Relaxed structures from a DFT study of one Mn atom on free-standing monolayer h-BN with a Stone-Wales defect

They can include metastable forms and reference structures, such as a clean host or a free molecule. Learned potentials proposed many of the starting structures, and made any amorphous part.

A slab (B36MnN36, net moment 3 μB), relaxed in r2SCAN+rVV10:
73
Lattice="14.9964 0 0 -7.4982 12.9873 0 0 0 14" pbc="T T F"
N 6.795 10.255 5.697
B 5.548 11.005 5.788
B 6.841 8.86 5.929
N 4.301 10.35 5.905
B 7.941 11.076 5.94
N 5.673 12.433 5.924
N 5.588 8.185 6.071
N 8.123 8.222 6.119
B 4.335 8.925 6.086
B 3.103 11.138 6.104
B 7.123 12.56 6.065
B 11.988 0.272 6.173
B 9.335 9.007 6.219
N -5.735 10.485 6.204
N 3.18 12.586 6.18
B 8.154 6.791 6.312
N 1.843 10.452 6.264
B 9.421 0.327 6.351
N 12.037 1.723 6.419
N 6.903 6.084 6.42
N 9.415 6.086 6.421
B 5.633 6.791 6.381
N -4.401 8.3 6.381
N 3.097 8.268 6.359
B 1.851 9.015 6.396
N -3.22 10.523 6.438
N -0.676 10.492 6.447
B 0.595 11.187 6.371
B -4.496 11.27 6.414
N 0.632 12.627 6.402
B 6.867 0.361 6.544
N 0.298 0.674 6.529
N 9.462 1.766 6.457
B 10.748 2.459 6.472
N 10.713 3.913 6.535
B 9.446 4.639 6.503
B 10.642 6.84 6.456
B -3.176 9.062 6.452
B -0.661 9.051 6.529
B -1.941 11.222 6.481
N 6.918 1.797 6.642
B 8.194 2.489 6.561
N 8.189 3.931 6.561
B 6.927 4.656 6.601
B 11.949 4.656 6.635
N -3.097 6.118 6.597
N -1.915 8.335 6.559
N 0.599 8.327 6.582
N -4.517 12.724 6.634
N -1.927 12.662 6.565
B 4.304 0.405 6.729
B 13.289 2.462 6.659
N 4.395 6.132 6.662
B -1.879 6.887 6.664
B 3.14 6.866 6.655
N -0.335 1.918 6.835
B 5.673 2.525 6.818
N -1.78 3.933 6.788
N 5.677 3.969 6.808
N -0.625 6.184 6.849
B 0.627 6.902 6.801
B 4.433 4.719 6.903
N 1.898 6.206 6.928
B 1.761 0.598 7.017
N 4.409 1.836 6.964
B -0.588 4.747 6.99
B 3.221 2.621 7.235
N 3.199 4.062 7.198
B 1.941 4.8 7.186
B 0.767 2.722 7.262
N 0.678 4.128 7.301
N 1.98 1.975 7.414
Mn -6.968 12.12 8.303

A slab (B36MnN36, net moment 3 μB), relaxed in r2SCAN+rVV10:
73
Lattice="14.9964 0 0 -7.4982 12.9873 0 0 0 14" pbc="T T F"
Mn 6.908 11.863 5.83
N 1.978 1.991 6.538
B 0.744 2.719 6.601
N 0.669 4.123 6.598
B 3.223 2.64 6.68
N 3.19 4.071 6.709
B 1.928 4.801 6.724
B 1.767 0.643 6.914
N 4.399 1.841 6.908
N -0.369 1.878 6.866
B -0.605 4.745 6.866
N 0.265 0.571 7.042
N -1.795 3.923 7.028
B 4.426 4.73 6.994
N -0.641 6.182 7.009
N 1.883 6.206 6.971
B 4.283 0.404 7.083
B 13.272 2.441 7.103
B 5.666 2.53 7.051
N 5.665 3.973 7.078
B 0.61 6.901 7.074
N -4.56 12.723 7.142
N 6.906 1.797 7.201
B 11.936 4.651 7.193
N -3.112 6.115 7.242
N 4.383 6.139 7.234
B -1.896 6.886 7.178
B 3.125 6.869 7.239
N -1.95 12.662 7.242
B 6.85 0.36 7.281
B 8.183 2.49 7.282
B 10.733 2.455 7.339
N 8.176 3.932 7.298
N 10.699 3.909 7.291
B 9.433 4.64 7.346
B 6.917 4.662 7.277
N -1.934 8.335 7.273
N 0.581 8.327 7.28
B -0.68 9.05 7.309
B -1.965 11.219 7.322
N 12.021 1.712 7.365
N 9.448 1.763 7.368
N 9.401 6.087 7.441
B 10.627 6.841 7.393
B -3.196 9.063 7.373
N -3.244 10.525 7.36
N -0.697 10.493 7.375
B -4.532 11.258 7.405
N 0.614 12.626 7.424
B 9.407 0.324 7.475
N 6.89 6.089 7.464
B 5.622 6.8 7.508
N -4.418 8.302 7.467
N 3.08 8.272 7.527
B 1.832 9.016 7.474
B 0.576 11.186 7.464
B 11.978 0.27 7.64
B 8.142 6.798 7.565
N 1.822 10.454 7.594
B 9.321 9.017 7.658
N -5.741 10.488 7.695
N 3.168 12.584 7.654
N 5.573 8.193 7.813
N 8.11 8.227 7.765
B 4.318 8.931 7.803
B 3.084 11.139 7.759
B 6.828 8.87 7.945
N 5.682 12.439 7.901
B 7.182 12.577 7.892
N 4.279 10.356 7.986
B 7.944 11.112 7.998
B 5.534 11.007 8.084
N 6.777 10.265 8.17

A slab (B36MnN36, net moment 3 μB), relaxed in r2SCAN+rVV10:
73
Lattice="14.9964 0 0 -7.4982 12.9873 0 0 0 14" pbc="T T F"
Mn -5.799 12.22 5.486
N 6.76 10.25 6.765
B 5.533 10.999 6.926
B 7.933 11.104 6.928
B 6.821 8.877 7.055
N 4.278 10.351 7.075
N 5.667 12.43 7.115
N 8.11 8.225 7.246
N 5.572 8.194 7.254
B 4.318 8.93 7.273
N -5.73 10.479 7.329
B 3.087 11.136 7.301
B 7.112 12.534 7.289
B 11.979 0.263 7.386
B 9.324 9.004 7.362
N 3.164 12.583 7.383
B 8.141 6.8 7.468
N 1.823 10.452 7.481
B 9.406 0.324 7.553
N 6.89 6.09 7.592
N 9.401 6.086 7.594
B 5.622 6.804 7.566
B 10.628 6.835 7.649
N -4.415 8.296 7.576
N 3.081 8.272 7.572
B 1.834 9.016 7.617
B 0.577 11.185 7.593
N 0.611 12.625 7.608
B 6.848 0.361 7.736
N 12.021 1.712 7.651
N 9.445 1.763 7.654
B 8.181 2.49 7.741
B 10.734 2.453 7.683
N 8.174 3.931 7.735
N 10.699 3.908 7.738
B 9.433 4.639 7.686
B -3.193 9.053 7.693
N -3.239 10.516 7.714
N -0.697 10.491 7.691
B -4.529 11.233 7.653
B -1.963 11.216 7.727
N 6.902 1.797 7.814
B 11.936 4.648 7.847
B 6.916 4.663 7.771
N -3.112 6.112 7.808
N -1.932 8.331 7.802
N 0.582 8.327 7.815
B -0.679 9.048 7.772
N -4.572 12.726 7.81
N -1.955 12.662 7.767
B 4.283 0.41 7.901
N 0.278 0.613 7.863
B 13.273 2.442 7.906
N 4.385 6.142 7.86
B -1.895 6.881 7.89
B 3.126 6.872 7.862
B 5.663 2.531 7.974
N -1.795 3.923 8.012
N 5.664 3.973 7.975
B 0.611 6.901 8.021
B 1.742 0.655 8.078
N 4.392 1.84 8.101
N -0.363 1.887 8.114
B 4.425 4.73 8.08
N -0.641 6.18 8.07
N 1.884 6.207 8.133
B -0.606 4.742 8.201
B 3.217 2.635 8.367
B 0.739 2.718 8.446
N 3.189 4.067 8.366
B 1.926 4.799 8.368
N 1.973 1.983 8.514
N 0.665 4.122 8.485

A slab (B36MnN36, net moment 3 μB), relaxed in r2SCAN+rVV10:
73
Lattice="14.9964 0 0 -7.4982 12.9873 0 0 0 14" pbc="T T F"
B -6.632 11.906 5.677
N 1.29 0.166 5.761
B 2.13 0.614 6.858
B 7.995 10.856 6.924
Mn 14.687 0.19 7.026
N 1.921 1.932 7.431
N -0.613 1.968 7.435
N 6.76 10.333 7.425
N -5.685 10.445 7.436
N -4.357 12.689 7.389
B -4.427 11.225 7.5
N 5.51 12.523 7.481
B 0.635 2.641 7.56
B 5.518 11.106 7.584
B 11.845 0.337 7.722
B 13.116 2.565 7.704
B 4.362 0.394 7.776
N 11.87 1.8 7.774
B 9.325 9.018 7.784
N -3.197 10.502 7.795
N 4.36 1.835 7.921
B 10.622 2.521 7.946
B 3.126 2.588 7.864
N -1.902 4.004 7.909
N 0.617 4.036 7.909
N -4.423 8.321 7.937
N 8.081 8.288 7.916
B 6.805 8.963 7.861
B -3.181 9.055 7.923
N 4.302 10.422 7.92
B -1.931 11.209 7.927
N -1.911 12.65 7.949
N 3.085 12.624 7.919
B 6.843 0.377 8.048
B 9.345 0.366 8.01
N 9.36 1.809 8.024
N 10.605 3.971 8.016
B -0.654 4.727 7.979
B 11.845 4.71 8.001
B 10.584 6.873 8.034
N -1.933 8.333 8.048
B 3.073 11.181 7.991
N 6.854 1.817 8.1
B 5.606 2.542 8.099
B 8.112 2.531 8.103
N 3.102 3.999 8.141
B 1.853 4.731 8.109
B 9.356 4.691 8.096
N 9.345 6.139 8.088
N -3.163 6.158 8.051
N -0.668 6.166 8.11
B -1.92 6.886 8.074
B 8.093 6.853 8.091
N 5.574 8.282 8.14
B -0.679 9.045 8.097
B 4.317 9.002 8.112
N -0.685 10.486 8.053
N 1.821 10.472 8.12
B 0.574 11.199 8.084
N 0.589 12.639 8.064
N 5.601 3.979 8.223
N 8.105 3.974 8.151
B 6.854 4.694 8.215
N 6.847 6.137 8.218
B 0.58 6.881 8.191
N 0.57 8.322 8.193
B 1.823 9.033 8.195
B 4.351 4.704 8.252
N 4.339 6.142 8.323
N 1.835 6.161 8.252
B 5.589 6.849 8.251
B 3.085 6.867 8.296
N 3.072 8.303 8.253

A slab (B36MnN36, net moment 3 μB), relaxed in r2SCAN+rVV10:
73
Lattice="14.9964 0 0 -7.4982 12.9873 0 0 0 14" pbc="T T F"
N 1.286 0.218 5.717
B -6.693 11.996 5.778
Mn 14.291 0.502 6.172
B 2.107 0.609 6.874
B 8.061 10.813 6.905
N 5.437 12.524 7.072
N -0.633 2.012 7.282
N 6.789 10.347 7.343
N -5.659 10.408 7.445
B 5.521 11.131 7.364
N -4.37 12.674 7.372
B 11.817 0.336 7.493
N 1.901 1.915 7.451
B 0.616 2.632 7.542
B -4.416 11.208 7.499
N 11.855 1.808 7.614
B 13.106 2.585 7.62
B 4.353 0.387 7.755
B 6.813 8.982 7.831
B 9.337 9 7.84
N 4.321 10.441 7.796
N -3.188 10.494 7.81
N 3.076 12.628 7.799
B 9.34 0.368 7.929
N 4.35 1.827 7.904
N 9.352 1.811 7.944
B 10.614 2.522 7.862
B 3.111 2.578 7.865
N -1.91 4.003 7.945
B -1.925 11.204 7.919
B 3.08 11.186 7.879
N -1.915 12.645 7.92
B 6.839 0.375 8.007
N 0.61 4.02 7.957
N 10.6 3.97 8.003
B -0.657 4.718 8.031
B 11.841 4.707 8.037
N -4.414 8.311 8.015
N 8.083 8.293 7.952
B -3.173 9.048 7.973
B 4.328 9.021 8.032
N -0.678 10.483 8.04
N 1.831 10.475 8.049
B 0.581 11.199 8.038
N 0.586 12.639 8.011
N 6.847 1.816 8.057
B 5.598 2.538 8.069
B 8.104 2.531 8.054
N 3.098 3.994 8.134
N 8.098 3.973 8.124
B 1.848 4.723 8.131
B 9.351 4.689 8.099
N 9.343 6.138 8.131
N -3.162 6.152 8.123
B -1.916 6.88 8.138
B 8.091 6.855 8.116
B 10.587 6.865 8.103
N -1.926 8.328 8.097
N 5.579 8.295 8.08
B -0.672 9.043 8.109
B 1.832 9.037 8.149
N 5.596 3.977 8.191
B 4.346 4.704 8.225
B 6.848 4.694 8.191
N 6.843 6.139 8.205
N -0.665 6.16 8.166
B 0.584 6.878 8.212
B 5.589 6.858 8.212
N 0.578 8.322 8.189
N 3.083 8.314 8.192
N 4.34 6.146 8.283
N 1.839 6.16 8.254
B 3.089 6.873 8.261

A slab (B36MnN36, net moment 3 μB), relaxed in r2SCAN+rVV10:
73
Lattice="14.9964 0 0 -7.4982 12.9873 0 0 0 14" pbc="T T F"
Mn 0.59 1.076 5.269
B 1.875 0.36 8.726
B 4.374 0.361 8.701
B 6.873 0.361 8.687
B 9.372 0.361 8.687
B 11.871 0.361 8.701
B 14.37 0.36 8.727
N -0.625 1.804 8.731
N 1.874 1.804 8.73
N 4.373 1.804 8.701
N 6.873 1.804 8.687
N 9.372 1.804 8.687
N 11.872 1.804 8.701
B 0.624 2.527 8.727
B 3.125 2.526 8.711
B 5.623 2.526 8.691
B 8.122 2.526 8.685
B 10.622 2.526 8.691
B 13.12 2.526 8.711
N -1.875 3.969 8.702
N 0.624 3.969 8.712
N 3.124 3.969 8.702
N 5.623 3.969 8.689
N 8.122 3.969 8.684
N 10.622 3.969 8.689
B -0.626 4.69 8.701
B 1.874 4.69 8.702
B 4.374 4.69 8.692
B 6.873 4.69 8.685
B 9.372 4.69 8.685
B 11.871 4.69 8.692
N -3.125 6.133 8.687
N -0.625 6.133 8.692
N 1.874 6.133 8.692
N 4.373 6.133 8.688
N 6.873 6.133 8.685
N 9.372 6.133 8.684
B -1.875 6.855 8.687
B 0.624 6.855 8.689
B 3.124 6.855 8.688
B 5.623 6.855 8.686
B 8.122 6.855 8.685
B 10.622 6.855 8.685
N -4.375 8.298 8.687
N -1.875 8.298 8.685
N 0.624 8.298 8.685
N 3.124 8.298 8.686
N 5.623 8.298 8.688
N 8.122 8.298 8.689
B -3.125 9.019 8.687
B -0.626 9.019 8.684
B 1.874 9.019 8.685
B 4.373 9.019 8.688
B 6.873 9.019 8.692
B 9.372 9.019 8.692
N -5.624 10.462 8.701
N -3.125 10.462 8.691
N -0.626 10.462 8.684
N 1.874 10.462 8.685
N 4.373 10.462 8.692
N 6.873 10.462 8.702
B -4.375 11.183 8.701
B -1.875 11.184 8.688
B 0.624 11.184 8.684
B 3.124 11.184 8.689
B 5.623 11.183 8.702
B 8.122 11.182 8.711
N -6.874 12.627 8.73
N -4.375 12.627 8.711
N -1.875 12.627 8.691
N 0.624 12.627 8.685
N 3.124 12.627 8.692
N 5.623 12.627 8.712

A slab (B36MnN36, net moment 3 μB), relaxed in r2SCAN+rVV10:
73
Lattice="14.9964 0 0 -7.4982 12.9873 0 0 0 14" pbc="T T F"
Mn 1.148 0.243 5.521
N 6.775 10.285 6.863
B 5.53 11.039 6.94
B 7.939 11.107 6.981
N 5.65 12.464 6.986
B 7.128 12.632 6.973
B 6.823 8.896 7.124
N 4.285 10.375 7.108
B 11.976 0.285 7.281
N 5.574 8.22 7.3
N 8.105 8.244 7.273
B 4.321 8.958 7.308
B 9.319 9.025 7.332
N -5.745 10.499 7.263
B 3.083 11.158 7.279
N 3.156 12.603 7.322
N 1.82 10.471 7.449
B 9.402 0.343 7.492
B 8.137 6.814 7.47
N -4.418 8.315 7.513
B 0.573 11.204 7.541
B -4.531 11.268 7.545
N 12.018 1.735 7.55
N 9.441 1.783 7.588
B 10.732 2.472 7.604
B 9.43 4.655 7.642
N 6.886 6.108 7.596
N 9.397 6.103 7.562
B 5.62 6.822 7.58
B 10.626 6.853 7.594
N 3.081 8.294 7.574
B 1.831 9.036 7.593
B -3.197 9.075 7.604
N -3.247 10.539 7.606
N -0.702 10.509 7.622
B -1.967 11.236 7.648
N 0.607 12.644 7.554
B 6.844 0.379 7.686
B 8.178 2.507 7.693
N 8.17 3.949 7.7
N 10.696 3.926 7.671
N -3.114 6.129 7.736
N -1.936 8.35 7.72
B -0.683 9.067 7.703
N -1.957 12.679 7.713
N 0.285 0.61 7.792
N 6.898 1.815 7.773
B 13.272 2.455 7.81
B 6.912 4.677 7.753
B 11.934 4.664 7.772
N 4.38 6.158 7.849
B -1.898 6.899 7.814
B 3.122 6.889 7.845
N 0.577 8.345 7.765
N -4.568 12.74 7.774
B 4.28 0.424 7.863
B 5.658 2.545 7.943
N -1.796 3.937 7.928
B 1.742 0.657 8.047
N -0.359 1.896 8.025
N 5.659 3.988 7.951
N -0.646 6.196 8.001
B 0.605 6.917 7.967
N 4.389 1.854 8.075
B 4.419 4.743 8.056
B -0.611 4.756 8.13
N 1.877 6.221 8.09
B 3.21 2.647 8.336
N 3.182 4.08 8.331
B 1.918 4.812 8.322
B 0.734 2.728 8.386
N 0.657 4.133 8.426
N 1.966 1.994 8.479

A slab (B36MnN36, net moment 1 μB), relaxed in r2SCAN+rVV10:
73
Lattice="14.9964 0 0 -7.4982 12.9873 0 0 0 14" pbc="T T F"
B 3.143 6.834 5.736
N 3.135 8.275 5.74
N 1.891 6.122 5.753
N 4.395 6.11 5.769
B 0.638 6.845 5.796
B 5.648 6.828 5.829
N 0.633 8.29 5.793
B 1.887 9.006 5.795
B 4.385 8.981 5.843
N 5.648 3.947 5.942
N 3.146 3.955 5.95
B 1.9 4.689 5.901
B 4.399 4.67 5.871
N -0.612 6.128 5.884
N 6.898 6.106 5.899
B -1.863 6.847 5.926
N -1.869 8.293 5.932
N 5.643 8.269 5.868
B -0.617 9.01 5.893
N 1.885 10.449 5.891
B 5.648 2.509 6.047
N 8.152 3.945 6.048
B 6.902 4.665 5.951
N -3.105 6.116 5.988
N 9.398 6.104 6.008
B 8.147 6.826 5.978
B 10.641 6.836 6.007
B -3.118 9.011 6.048
N 4.373 10.411 5.985
N -0.62 10.453 5.964
B 0.635 11.17 5.964
B 3.136 11.161 6.013
N 0.642 12.611 6.047
B 6.892 0.346 6.081
B 9.391 0.342 6.138
N 6.9 1.787 6.076
B 8.158 2.504 6.104
N 0.658 3.994 6.08
B -0.604 4.696 6.058
B 9.405 4.661 6.073
B 11.898 4.675 6.116
N -4.361 8.281 6.051
N 8.141 8.266 6.066
B 6.888 8.979 6.083
B -1.87 11.172 6.087
N -1.86 12.615 6.129
B 4.397 0.352 6.249
N 4.393 1.794 6.155
N 9.411 1.784 6.203
B 3.148 2.53 6.183
N 10.656 3.941 6.188
N -1.847 3.968 6.217
B 9.385 8.995 6.168
N -3.128 10.457 6.158
N 3.138 12.605 6.179
B 10.672 2.497 6.32
N -5.621 10.42 6.433
N 6.87 10.39 6.394
B 5.587 11.069 6.361
B -4.374 11.166 6.384
B 11.863 0.314 6.508
N 1.909 1.846 6.527
N -4.346 12.626 6.482
N 11.923 1.778 6.579
B 0.689 2.648 6.578
B 13.16 2.58 6.649
N 5.505 12.449 6.743
B 1.99 0.431 6.833
B 8.11 11.036 6.836
N -0.537 2.141 7.124
B 6.559 12.823 7.578
N -0.356 1.02 7.927
Mn -6.653 12.564 8.264

A slab (B36MnN36, net moment 1 μB), relaxed in r2SCAN+rVV10:
73
Lattice="14.9964 0 0 -7.4982 12.9873 0 0 0 14" pbc="T T F"
Mn -6.653 12.564 5.735
N -0.357 1.019 6.072
B 6.558 12.821 6.42
N -0.537 2.14 6.874
B 1.991 0.431 7.168
B 8.11 11.036 7.162
B 13.159 2.58 7.348
N 5.502 12.447 7.254
N 11.923 1.778 7.421
B 0.689 2.649 7.418
B 11.862 0.313 7.495
N 1.91 1.847 7.471
N -4.346 12.626 7.524
N -5.62 10.421 7.564
N 6.87 10.39 7.602
B 5.587 11.068 7.638
B -4.373 11.166 7.621
B 10.672 2.497 7.681
B 4.396 0.352 7.764
N 9.411 1.783 7.807
B 3.148 2.53 7.819
N 10.656 3.941 7.806
N -1.847 3.969 7.775
B 9.385 8.994 7.825
N 3.138 12.606 7.832
B 6.891 0.346 7.941
B 9.392 0.342 7.878
N 4.392 1.794 7.855
N 6.9 1.787 7.941
B 8.158 2.504 7.906
N 0.658 3.995 7.914
B -0.605 4.697 7.935
B 9.405 4.661 7.92
B 11.898 4.676 7.875
N -4.361 8.281 7.943
N 8.141 8.265 7.923
B 6.887 8.979 7.911
N -3.128 10.457 7.852
B -1.871 11.172 7.932
N -1.861 12.615 7.893
B 5.648 2.509 7.963
N 8.152 3.945 7.952
N 3.146 3.956 8.048
B 6.902 4.665 8.046
N -3.105 6.116 8.003
N 9.398 6.104 7.98
B 8.147 6.826 8.011
B 10.641 6.836 7.983
B -3.119 9.011 7.955
N 4.373 10.411 8.02
B 3.136 11.161 7.999
N 0.642 12.612 7.978
N 5.648 3.947 8.061
B 1.9 4.69 8.095
B 4.398 4.67 8.128
N -0.612 6.128 8.112
N 6.898 6.106 8.092
B -1.863 6.847 8.07
N -1.869 8.293 8.072
N 5.643 8.269 8.127
B -0.617 9.011 8.12
N 1.886 10.45 8.128
N -0.621 10.454 8.058
B 0.635 11.171 8.059
N 1.891 6.122 8.246
N 4.395 6.11 8.228
B 0.638 6.845 8.205
B 5.648 6.828 8.165
N 0.633 8.29 8.218
B 1.887 9.006 8.217
B 4.386 8.981 8.159
B 3.143 6.834 8.264
N 3.135 8.275 8.265

A slab (B36MnN36, net moment 3 μB), relaxed in r2SCAN+rVV10:
73
Lattice="14.9964 0 0 -7.4982 12.9873 0 0 0 14" pbc="T T F"
B 1.875 0.356 5.283
B 4.374 0.356 5.304
B 6.873 0.356 5.311
B 9.373 0.356 5.304
B 11.871 0.356 5.281
B 14.372 0.355 5.26
N -0.625 1.799 5.259
N 1.874 1.799 5.285
N 4.374 1.799 5.305
N 6.873 1.799 5.311
N 9.373 1.799 5.305
N 11.872 1.799 5.284
B 0.626 2.521 5.277
B 3.125 2.521 5.299
B 5.624 2.521 5.31
B 8.123 2.521 5.31
B 10.622 2.521 5.299
B 13.121 2.521 5.277
N -1.875 3.964 5.291
N 0.625 3.964 5.291
N 3.124 3.964 5.303
N 5.624 3.964 5.311
N 8.123 3.964 5.311
N 10.622 3.964 5.303
B -0.625 4.685 5.295
B 1.875 4.685 5.301
B 4.374 4.685 5.309
B 6.873 4.685 5.312
B 9.373 4.685 5.309
B 11.872 4.685 5.301
N -3.124 6.128 5.308
N -0.625 6.128 5.305
N 1.875 6.128 5.307
N 4.374 6.128 5.31
N 6.873 6.128 5.311
N 9.373 6.128 5.311
B -1.875 6.85 5.308
B 0.625 6.85 5.308
B 3.124 6.85 5.309
B 5.624 6.85 5.31
B 8.123 6.85 5.31
B 10.622 6.85 5.31
N -4.374 8.293 5.31
N -1.875 8.293 5.311
N 0.625 8.293 5.311
N 3.124 8.293 5.309
N 5.624 8.293 5.306
N 8.123 8.293 5.306
B -3.124 9.014 5.31
B -0.625 9.014 5.311
B 1.875 9.014 5.309
B 4.374 9.014 5.305
B 6.873 9.014 5.302
B 9.373 9.014 5.305
N -5.624 10.457 5.297
N -3.124 10.457 5.308
N -0.625 10.457 5.312
N 1.875 10.457 5.307
N 4.374 10.457 5.296
N 6.873 10.457 5.29
B -4.374 11.179 5.301
B -1.875 11.179 5.31
B 0.625 11.179 5.31
B 3.124 11.179 5.3
B 5.624 11.178 5.284
B 8.123 11.178 5.285
N -6.873 12.622 5.267
N -4.374 12.622 5.296
N -1.875 12.622 5.31
N 0.625 12.622 5.309
N 3.124 12.622 5.295
N 5.624 12.622 5.266
Mn 14.294 0.709 8.741

A slab (B36MnN36, net moment 3 μB), relaxed in r2SCAN+rVV10:
73
Lattice="14.9964 0 0 -7.4982 12.9873 0 0 0 14" pbc="T T F"
B 1.873 0.364 5.282
B 4.371 0.363 5.304
B 6.87 0.363 5.313
B 9.369 0.363 5.311
B 11.868 0.364 5.293
B 14.368 0.364 5.271
N -0.628 1.806 5.284
N 1.871 1.806 5.292
N 4.371 1.806 5.307
N 6.87 1.806 5.314
N 9.369 1.806 5.312
N 11.869 1.806 5.3
B 0.622 2.528 5.293
B 3.121 2.528 5.303
B 5.62 2.528 5.312
B 8.12 2.528 5.315
B 10.619 2.528 5.309
B 13.118 2.528 5.297
N -1.878 3.971 5.307
N 0.622 3.97 5.304
N 3.121 3.971 5.309
N 5.62 3.971 5.314
N 8.12 3.971 5.316
N 10.619 3.971 5.313
B -0.628 4.692 5.308
B 1.871 4.692 5.309
B 4.371 4.692 5.313
B 6.87 4.692 5.315
B 9.369 4.692 5.315
B 11.869 4.692 5.312
N -3.128 6.135 5.314
N -0.628 6.135 5.313
N 1.871 6.135 5.313
N 4.371 6.135 5.313
N 6.87 6.135 5.313
N 9.369 6.135 5.314
B -1.878 6.857 5.314
B 0.622 6.857 5.314
B 3.121 6.857 5.313
B 5.62 6.857 5.311
B 8.12 6.856 5.311
B 10.619 6.857 5.313
N -4.377 8.3 5.309
N -1.878 8.3 5.314
N 0.622 8.3 5.315
N 3.121 8.3 5.311
N 5.62 8.3 5.305
N 8.12 8.3 5.303
B -3.128 9.021 5.31
B -0.628 9.021 5.315
B 1.871 9.021 5.313
B 4.371 9.021 5.305
B 6.87 9.02 5.297
B 9.369 9.021 5.301
N -5.627 10.464 5.288
N -3.128 10.464 5.307
N -0.628 10.464 5.314
N 1.871 10.464 5.311
N 4.371 10.464 5.297
N 6.87 10.464 5.28
B -4.377 11.186 5.296
B -1.878 11.186 5.311
B 0.622 11.186 5.314
B 3.121 11.186 5.304
B 5.62 11.185 5.283
B 8.12 11.185 5.274
N -6.877 12.629 5.263
N -4.377 12.629 5.293
N -1.878 12.629 5.31
N 0.622 12.629 5.314
N 3.121 12.629 5.303
N 5.62 12.629 5.276
Mn 7.176 12.262 8.737

A slab (B36MnN36, net moment 3 μB), relaxed in r2SCAN+rVV10:
73
Lattice="14.9964 0 0 -7.4982 12.9873 0 0 0 14" pbc="T T F"
Mn -7.024 12.689 5.273
B 1.871 0.371 8.712
B 4.37 0.37 8.687
B 6.869 0.37 8.677
B 9.368 0.37 8.677
B 11.867 0.37 8.689
B 14.365 0.371 8.714
N -0.63 1.813 8.702
N 1.87 1.813 8.699
N 4.369 1.813 8.685
N 6.869 1.813 8.68
N 9.368 1.813 8.681
N 11.867 1.813 8.688
B 0.62 2.535 8.693
B 3.12 2.535 8.686
B 5.619 2.535 8.681
B 8.118 2.535 8.681
B 10.617 2.535 8.683
B 13.116 2.535 8.689
N -1.879 3.978 8.681
N 0.62 3.977 8.68
N 3.12 3.978 8.678
N 5.619 3.978 8.68
N 8.118 3.978 8.683
N 10.618 3.978 8.683
B -0.63 4.699 8.676
B 1.87 4.699 8.674
B 4.369 4.699 8.676
B 6.869 4.699 8.681
B 9.368 4.699 8.683
B 11.867 4.699 8.679
N -3.129 6.142 8.676
N -0.63 6.142 8.669
N 1.87 6.142 8.667
N 4.369 6.142 8.673
N 6.869 6.142 8.681
N 9.368 6.142 8.683
B -1.879 6.864 8.671
B 0.62 6.864 8.666
B 3.12 6.864 8.668
B 5.619 6.863 8.677
B 8.118 6.863 8.684
B 10.618 6.864 8.68
N -4.379 8.307 8.681
N -1.879 8.307 8.669
N 0.62 8.307 8.663
N 3.12 8.307 8.667
N 5.619 8.307 8.679
N 8.118 8.307 8.688
B -3.129 9.028 8.677
B -0.63 9.028 8.666
B 1.87 9.028 8.665
B 4.369 9.028 8.674
B 6.869 9.027 8.688
B 9.368 9.027 8.689
N -5.629 10.471 8.701
N -3.129 10.471 8.681
N -0.63 10.471 8.668
N 1.87 10.471 8.667
N 4.369 10.471 8.68
N 6.869 10.471 8.701
B -4.378 11.193 8.693
B -1.879 11.193 8.675
B 0.62 11.193 8.669
B 3.119 11.193 8.675
B 5.619 11.192 8.694
B 8.118 11.191 8.713
N -6.878 12.636 8.727
N -4.379 12.636 8.699
N -1.879 12.636 8.679
N 0.62 12.636 8.673
N 3.12 12.636 8.679
N 5.619 12.636 8.702

A slab (B36MnN36, net moment 3 μB), relaxed in r2SCAN+rVV10:
73
Lattice="14.9964 0 0 -7.4982 12.9873 0 0 0 14" pbc="T T F"
N 6.798 10.277 5.821
B 5.555 11.017 5.91
B 6.848 8.88 6.032
N 4.299 10.366 5.997
B 7.964 11.122 6.004
N 5.703 12.448 6.106
B 7.202 12.587 6.121
N 5.592 8.201 6.153
N 8.131 8.235 6.212
B 4.338 8.939 6.168
B 3.105 11.148 6.23
B 9.341 9.026 6.331
N -5.721 10.498 6.304
N 3.188 12.592 6.346
B 11.999 0.278 6.364
B 8.162 6.806 6.408
N 3.098 8.278 6.439
N 1.842 10.462 6.391
B 9.428 0.332 6.525
N 6.91 6.096 6.503
N 9.421 6.095 6.54
B 5.641 6.806 6.456
N -4.398 8.31 6.523
B 1.852 9.024 6.501
B 0.596 11.195 6.529
N 12.042 1.72 6.64
N 9.469 1.771 6.632
B 9.453 4.649 6.639
B 10.647 6.849 6.595
B -3.177 9.072 6.621
N -3.224 10.534 6.639
N -0.677 10.502 6.619
B -4.513 11.267 6.598
N 0.635 12.634 6.576
B 6.87 0.369 6.721
B 8.203 2.499 6.712
B 10.753 2.464 6.661
N 8.196 3.94 6.686
N 10.719 3.918 6.703
B 6.936 4.67 6.699
N 4.402 6.145 6.731
B 3.144 6.876 6.728
N -1.914 8.344 6.718
N 0.601 8.335 6.699
B -0.661 9.059 6.679
B -1.945 11.228 6.677
N 6.926 1.806 6.797
B 11.956 4.66 6.803
N -3.093 6.123 6.75
B -1.876 6.894 6.813
N -1.93 12.67 6.762
B 4.303 0.413 6.923
B 13.292 2.45 6.903
B 5.686 2.539 6.943
N 5.685 3.982 6.903
B 0.63 6.909 6.907
N -4.54 12.732 6.865
N 0.285 0.58 6.972
N -1.775 3.932 6.973
B 4.445 4.738 6.983
N -0.621 6.191 6.981
N 1.903 6.214 7.005
B 1.787 0.653 7.097
N -0.349 1.888 7.147
N 4.42 1.851 7.094
B -0.584 4.754 7.132
B 3.243 2.651 7.321
N 3.211 4.081 7.28
B 1.948 4.811 7.265
B 0.765 2.729 7.407
N 0.69 4.134 7.402
N 1.999 2.001 7.471
Mn 6.928 11.868 8.179
